Relaxed point defects in Pd3Nb (P63/mmc)

Each is one defect in a periodic cell, named by the atoms that it adds and removes. Nearby atoms may have rearranged, and its site needn't be the most stable one. Unless it was free, the lattice is the bulk crystal's, which may come from another functional.

One Pd vacancy (Nb12Pd35), relaxed in r2SCAN:
47
Lattice="0 0 9.3063 8.2666 4.7727 0 -8.2666 4.7727 0" pbc="T T T"
Pd -1.385 0.811 1.163
Pd 1.412 0.859 1.163
Nb -5.511 3.185 1.163
Pd -2.741 3.179 1.163
Nb 0.045 3.189 1.163
Nb 5.466 3.189 1.163
Pd -4.167 5.632 1.163
Pd -1.37 5.584 1.163
Pd 1.373 5.563 1.163
Pd 4.138 5.563 1.163
Pd -0.014 7.952 1.163
Pd 1.4 3.943 3.443
Pd 4.111 3.943 3.443
Nb -2.757 1.594 3.486
Pd 0.005 1.604 3.49
Nb 2.756 1.61 3.463
Pd -4.143 3.968 3.489
Pd -1.356 3.972 3.489
Pd 6.867 3.972 3.489
Pd -2.761 6.377 3.49
Nb 0.002 6.367 3.486
Pd 2.756 6.367 3.476
Pd 1.387 8.741 3.489
Pd -1.389 0.802 5.816
Pd 1.4 0.809 5.816
Pd -2.755 3.169 5.816
Nb 0.008 3.185 5.816
Pd 2.756 3.185 5.816
Nb 5.503 3.185 5.816
Pd -4.156 5.581 5.816
Pd -1.367 5.574 5.816
Pd 1.365 5.566 5.816
Pd 4.146 5.566 5.816
Pd 0 7.942 5.816
Nb 2.756 7.95 5.816
Nb -2.757 1.594 8.147
Pd 0.005 1.604 8.142
Pd -4.143 3.968 8.144
Pd -1.356 3.972 8.144
Pd 6.867 3.972 8.144
Pd -2.761 6.377 8.142
Nb 0.002 6.367 8.147
Pd 1.387 8.741 8.144
Nb 2.756 1.61 8.17
Pd 1.4 3.943 8.189
Pd 4.111 3.943 8.189
Pd 2.756 6.367 8.157
